Relaxed structures: I-42d AgAlSe2(103) on I-42d AgInSe2(103)

1 cell of AgAlSe2(103) on 1 of AgInSe2(103), with [010] along [010]; the film is strained by +4.1% and +2.5% in the plane and −3.3% along its normal. The learned potential PET-MAD placed the film on the substrate, for up to three pairs of terminations. DFT then relaxed up to 6 Å on each side of the interface, with the rest of the substrate held and the rest of the film rigid, and the same atoms of each slab alone.

The interface (26 Ag, 12 Al, 14 In and 52 Se atoms), relaxed in r2SCAN+rVV10:
104
Lattice="6.1283 0 0 -3.0641 10.9173 0 0 0 56" pbc="T T F"
Se 4.337 5.29 7.565
Se 4.665 1.26 8.693
In -0.55 3.702 8.931
Se 1.607 8.097 9.771
Ag 3.538 6.032 9.853
In 2.721 10.359 10.066
Se 1.467 4.041 10.51
Ag 3.114 1.985 10.721
Se -1.316 10.679 11.473
In 0.023 8.407 11.784
Se -1.548 6.401 12.219
In 0.024 4.34 12.641
Se 4.561 2.307 13.001
Ag 0 0.203 13.448
Se 1.5 9.036 13.861
Ag 3.064 6.952 14.274
Se 1.532 4.84 14.67
In 3.064 2.783 15.101
Se 1.565 0.699 15.514
In 0 9.532 15.927
Se -1.532 7.475 16.358
Ag 0 5.363 16.754
Se 4.564 3.279 17.167
Ag 0 1.194 17.58
Se 1.532 10 17.976
In 3.064 7.943 18.407
Se 1.565 5.859 18.82
In 3.064 3.774 19.233
Se 1.532 1.718 19.664
Ag 0 10.523 20.06
Se -1.565 8.439 20.473
Ag 0 6.354 20.886
Se 4.596 4.243 21.282
In 0 2.186 21.713
Se 4.629 0.101 22.126
In 3.064 8.934 22.539
Se 1.532 6.878 22.97
Ag 3.064 4.766 23.366
Se 1.5 2.682 23.779
Ag 3.064 0.597 24.192
Se -1.532 9.403 24.588
In 0 7.346 25.019
Se 4.628 5.264 25.435
In 0.004 3.185 25.842
Se 4.6 1.127 26.268
Ag 3.083 9.949 26.691
Se 1.537 7.832 27.048
Ag 3.039 5.695 27.499
Se 1.471 3.638 27.935
In 3.06 1.62 28.299
Se -1.446 10.417 28.733
In 0.042 8.321 29.104
Se -1.563 6.325 29.581
Ag -0.009 4.253 30.116
Se 4.565 2.115 30.366
Ag 3.016 10.865 30.756
Se 1.634 8.655 31.129
Al 3.149 6.819 31.446
Se 1.92 4.778 31.866
Al 3.186 2.75 32.208
Se 1.645 0.936 32.616
Ag -0.02 9.645 33.073
Se -1.589 7.475 33.294
Ag -0.023 5.326 33.641
Se 4.681 3.123 34.045
Al 0.119 1.33 34.421
Se 1.957 10.205 34.807
Al 3.198 8.161 35.164
Se 1.64 6.36 35.57
Ag 3.058 4.156 35.996
Se 1.466 2.007 36.282
Ag 0.054 10.856 36.61
Se -1.38 8.601 36.943
Al 0.117 6.742 37.381
Se -1.124 4.692 37.77
Al 0.117 2.641 38.156
Se 4.745 0.784 38.591
Ag 3.124 9.451 38.923
Se 1.462 7.355 39.265
Ag 3.118 5.259 39.607
Se 1.684 3.004 39.94
Al 3.181 1.146 40.378
Se -1.124 10.013 40.767
Al 0.117 7.962 41.153
Se -1.384 6.104 41.588
Ag 0.06 3.854 41.92
Se 4.527 1.758 42.262
Ag 3.118 10.58 42.604
Se 1.684 8.324 42.936
Al 3.181 6.466 43.374
Se 1.914 4.461 43.763
Al 3.222 2.452 44.153
Se 1.636 0.659 44.514
Ag -0.019 9.332 44.886
Se -1.584 7.135 45.26
Ag 0.188 5.01 45.822
Se 4.702 2.848 45.989
Al 0.205 1.062 46.433
Al 2.701 7.571 46.675
Se 2.007 9.845 46.654
Ag 2.398 3.658 47.39
Ag 3.029 0.026 47.628
Se 1.513 6.075 47.879
Se 1.247 1.545 48.445

The strained slab of I-42d AgAlSe2(103) alone (12 Ag, 12 Al and 24 Se atoms), relaxed in r2SCAN+rVV10:
48
Lattice="6.1283 0 0 -3.0641 10.9173 0 0 0 32" pbc="T T F"
Se 1.312 8.203 7.038
Se 1.858 4.641 8.237
Al 2.552 6.923 8.403
Se 1.84 0.844 9.249
Ag 1.025 9.44 9.167
Al 2.857 2.922 9.458
Se -1.696 7.559 9.713
Ag 0.115 5.648 10.037
Se 4.944 3.219 10.459
Al 0.218 1.249 10.926
Se 1.955 10.209 11.409
Al 3.235 8.144 11.683
Se 1.695 6.318 12.151
Ag 3.21 4.054 12.357
Se 1.483 2.016 12.829
Ag 0.053 10.847 13.157
Se -1.381 8.591 13.489
Al 0.116 6.733 13.928
Se -1.125 4.683 14.317
Al 0.116 2.632 14.703
Se 4.744 0.775 15.138
Ag 3.123 9.442 15.469
Se 1.462 7.346 15.812
Ag 3.117 5.25 16.154
Se 1.683 2.995 16.486
Al 3.18 1.137 16.924
Se -1.125 10.004 17.314
Al 0.116 7.952 17.7
Se -1.385 6.095 18.135
Ag 0.059 3.845 18.466
Se 4.526 1.749 18.809
Ag 3.117 10.57 19.151
Se 1.683 8.315 19.483
Al 3.18 6.457 19.921
Se 1.913 4.452 20.31
Al 3.221 2.443 20.699
Se 1.635 0.65 21.061
Ag -0.02 9.323 21.432
Se -1.585 7.126 21.806
Ag 0.187 5.001 22.369
Se 4.701 2.838 22.536
Al 0.204 1.053 22.979
Al 2.7 7.562 23.222
Se 2.006 9.836 23.201
Ag 2.397 3.649 23.937
Ag 3.028 0.017 24.175
Se 1.513 6.066 24.426
Se 1.246 1.536 24.992

The interface (26 Ag, 12 Al, 14 In and 52 Se atoms), relaxed in r2SCAN+rVV10:
104
Lattice="6.1283 0 0 -3.0641 10.9173 0 0 0 56" pbc="T T F"
Se 1.17 3.888 7.548
Se -1.635 10.604 8.097
Ag 2.938 5.346 8.453
Ag 2.534 2.006 8.754
In -0.465 8.928 9.478
Se -1.389 6.514 9.716
In 0.086 4.297 9.803
Se 4.656 2.224 10.298
Ag 0.423 0.203 10.444
Se 1.53 9.177 11.086
Ag 2.867 6.953 11.615
Se 1.51 4.747 11.955
In 3.135 2.746 12.332
Se 1.565 0.699 12.773
In 0 9.532 13.187
Se -1.532 7.475 13.617
Ag 0 5.363 14.013
Se 4.564 3.279 14.426
Ag 0 1.194 14.84
Se 1.532 10 15.235
In 3.064 7.943 15.666
Se 1.565 5.859 16.079
In 3.064 3.774 16.493
Se 1.532 1.718 16.923
Ag 0 10.523 17.319
Se -1.565 8.439 17.732
Ag 0 6.354 18.146
Se 4.596 4.243 18.541
In 0 2.186 18.972
Se 4.629 0.101 19.385
In 3.064 8.934 19.799
Se 1.532 6.878 20.23
Ag 3.064 4.766 20.625
Se 1.5 2.682 21.038
Ag 3.064 0.597 21.452
Se -1.532 9.403 21.847
In 0 7.346 22.278
Se 4.629 5.262 22.692
In 0 3.177 23.105
Se 4.596 1.12 23.535
Ag 3.064 9.926 23.931
Se 1.5 7.842 24.344
Ag 3.049 5.745 24.747
Se 1.518 3.646 25.16
In 3.055 1.594 25.569
Se -1.507 10.433 26.001
In -0.003 8.355 26.401
Se -1.534 6.295 26.818
Ag 0.012 4.205 27.271
Se 4.589 2.088 27.604
Ag 3.047 10.891 28.076
Se 1.482 8.817 28.479
In 3.059 6.792 28.849
Se 1.612 4.683 29.305
In 3.104 2.587 29.663
Se 1.511 0.587 30.155
Ag 0.023 9.434 30.656
Se -1.567 7.318 30.912
Ag -0.044 5.172 31.337
Se 4.717 2.938 31.671
Al 0.09 1.094 32.012
Se 1.912 9.981 32.441
Al 3.189 7.956 32.758
Se 1.665 6.132 33.189
Ag 3.075 3.917 33.608
Se 1.474 1.77 33.86
Ag 0.008 10.575 34.262
Se -1.412 8.339 34.566
Al 0.128 6.534 34.983
Se -1.11 4.501 35.375
Al 0.14 2.465 35.73
Se 4.739 0.658 36.173
Ag 3.118 9.325 36.504
Se 1.457 7.229 36.847
Ag 3.113 5.133 37.189
Se 1.679 2.878 37.521
Al 3.176 1.02 37.959
Se -1.13 9.887 38.349
Al 0.111 7.835 38.735
Se -1.389 5.978 39.17
Ag 0.054 3.728 39.501
Se 4.521 1.632 39.844
Ag 3.113 10.454 40.186
Se 1.679 8.198 40.518
Al 3.176 6.34 40.956
Se 1.935 4.29 41.346
Al 3.175 2.239 41.731
Se 1.675 0.382 42.166
Ag 0.054 9.049 42.498
Se -1.607 6.952 42.841
Ag 0.119 4.937 43.32
Se 4.747 2.653 43.514
Al 0.142 0.805 43.963
Se 1.926 9.67 44.281
Al 3.242 7.717 44.736
Se 1.885 5.716 45.215
Ag 3.218 3.276 45.665
Se 1.332 1.409 45.921
Al -0.209 6.014 46.2
Se -1.266 8.082 46.434
Ag 0.566 10.237 46.46
Al -0.559 2.043 47.215
Se -1.206 4.332 47.471
Se 4.252 0.74 48.463

The strained slab of I-42d AgAlSe2(103) alone (12 Ag, 12 Al and 24 Se atoms), relaxed in r2SCAN+rVV10:
48
Lattice="6.1283 0 0 -3.0641 10.9173 0 0 0 32" pbc="T T F"
Se -1.809 7.397 7.108
Se 4.573 2.862 7.68
Ag -0.031 8.925 7.932
Ag -0.697 5.283 8.156
Al -0.376 1.367 8.897
Se 2.028 10.005 8.87
Al 3.275 7.867 9.125
Se 1.626 6.102 9.544
Ag 3.272 3.966 9.722
Se 1.486 1.807 10.276
Ag -0.011 10.505 10.627
Se -1.429 8.277 11.036
Al 0.165 6.494 11.399
Se -1.128 4.483 11.793
Al 0.148 2.475 12.18
Se 4.745 0.65 12.603
Ag 3.124 9.317 12.935
Se 1.463 7.221 13.277
Ag 3.118 5.125 13.619
Se 1.685 2.87 13.952
Al 3.182 1.012 14.39
Se -1.124 9.879 14.779
Al 0.117 7.827 15.165
Se -1.383 5.97 15.6
Ag 0.06 3.72 15.932
Se 4.527 1.624 16.274
Ag 3.118 10.445 16.616
Se 1.684 8.19 16.948
Al 3.182 6.332 17.387
Se 1.94 4.282 17.776
Al 3.181 2.231 18.162
Se 1.681 0.374 18.597
Ag 0.06 9.041 18.929
Se -1.601 6.944 19.271
Ag 0.125 4.929 19.75
Se 4.753 2.645 19.945
Al 0.147 0.797 20.394
Se 1.932 9.662 20.711
Al 3.247 7.709 21.166
Se 1.89 5.708 21.646
Ag 3.224 3.268 22.096
Se 1.338 1.401 22.352
Al -0.203 6.006 22.631
Se -1.26 8.074 22.865
Ag 0.571 10.229 22.891
Al -0.553 2.035 23.645
Se -1.2 4.324 23.902
Se 4.258 0.732 24.893

The interface (26 Ag, 12 Al, 14 In and 52 Se atoms), relaxed in r2SCAN+rVV10:
104
Lattice="6.1283 0 0 -3.0641 10.9173 0 0 0 53.76" pbc="T T F"
Se 1.17 3.888 6.637
Se -1.635 10.604 7.186
Ag 2.938 5.346 7.542
Ag 2.534 2.006 7.844
In -0.465 8.928 8.568
Se -1.389 6.514 8.806
In 0.086 4.297 8.892
Se 4.656 2.224 9.387
Ag 0.423 0.203 9.533
Se 1.53 9.177 10.175
Ag 2.867 6.953 10.705
Se 1.51 4.747 11.044
In 3.135 2.746 11.421
Se 1.565 0.699 11.863
In 0 9.532 12.276
Se -1.532 7.475 12.707
Ag 0 5.363 13.102
Se 4.564 3.279 13.515
Ag 0 1.194 13.929
Se 1.532 10 14.324
In 3.064 7.943 14.755
Se 1.565 5.859 15.169
In 3.064 3.774 15.582
Se 1.532 1.718 16.013
Ag 0 10.523 16.408
Se -1.565 8.439 16.822
Ag 0 6.354 17.235
Se 4.596 4.243 17.631
In 0 2.186 18.061
Se 4.629 0.101 18.475
In 3.064 8.934 18.888
Se 1.532 6.878 19.319
Ag 3.064 4.766 19.714
Se 1.5 2.682 20.128
Ag 3.064 0.597 20.541
Se -1.532 9.403 20.937
In 0 7.346 21.367
Se 4.629 5.262 21.781
In 0 3.177 22.194
Se 4.596 1.12 22.625
Ag 3.064 9.926 23.02
Se 1.5 7.842 23.434
Ag 2.94 5.684 23.742
Se 1.491 3.59 24.281
In 3.046 1.538 24.668
Se -1.498 10.377 25.104
In 0.068 8.332 25.555
Se -1.565 6.289 25.752
Ag -0.083 4.219 26.324
Se 4.559 2.08 26.719
Ag 2.984 10.806 27.162
Se 1.443 8.759 27.703
In 3.153 6.842 27.844
Se 1.568 4.704 28.358
In 3.036 2.502 28.764
Se 1.548 0.468 29.188
Se -1.344 7.203 29.785
Al 0.001 5.31 30.159
Se 4.91 3.209 30.603
Al 0.155 1.145 30.978
Se 1.595 10.339 31.19
Ag 3.05 8.167 31.651
Se 1.443 5.957 31.963
Ag 2.99 3.851 32.462
Se 1.606 1.629 32.815
Al 0.149 10.735 33.054
Se -1.125 8.717 33.469
Al 0.128 6.694 33.842
Se 4.721 4.87 34.272
Ag -0.051 2.645 34.75
Se 4.518 0.491 34.959
Ag 3.118 9.361 35.294
Se 1.684 7.106 35.626
Al 3.182 5.248 36.065
Se 1.94 3.198 36.454
Al 3.181 1.147 36.84
Se -1.383 10.207 37.275
Ag 0.06 7.957 37.606
Se -1.601 5.86 37.949
Ag 0.054 3.765 38.291
Se 4.749 1.509 38.623
Al -2.947 10.568 39.061
Se 1.94 8.518 39.451
Al 3.181 6.467 39.837
Se 1.681 4.61 40.272
Ag 3.124 2.36 40.603
Se 1.463 0.264 40.946
Ag 0.054 9.085 41.288
Se -1.38 6.83 41.62
Al 0.117 4.972 42.058
Se 4.978 2.966 42.447
Al 0.158 0.957 42.836
Se 1.637 10.082 43.198
Ag 3.045 7.838 43.569
Se 1.481 5.64 43.943
Ag 3.253 3.516 44.506
Se 1.638 1.353 44.673
Al 0.205 10.485 45.117
Se -1.057 8.35 45.338
Al -0.363 6.076 45.359
Ag 5.462 2.163 46.074
Ag 3.029 9.449 46.312
Se 4.578 4.58 46.563
Se 4.311 0.051 47.129
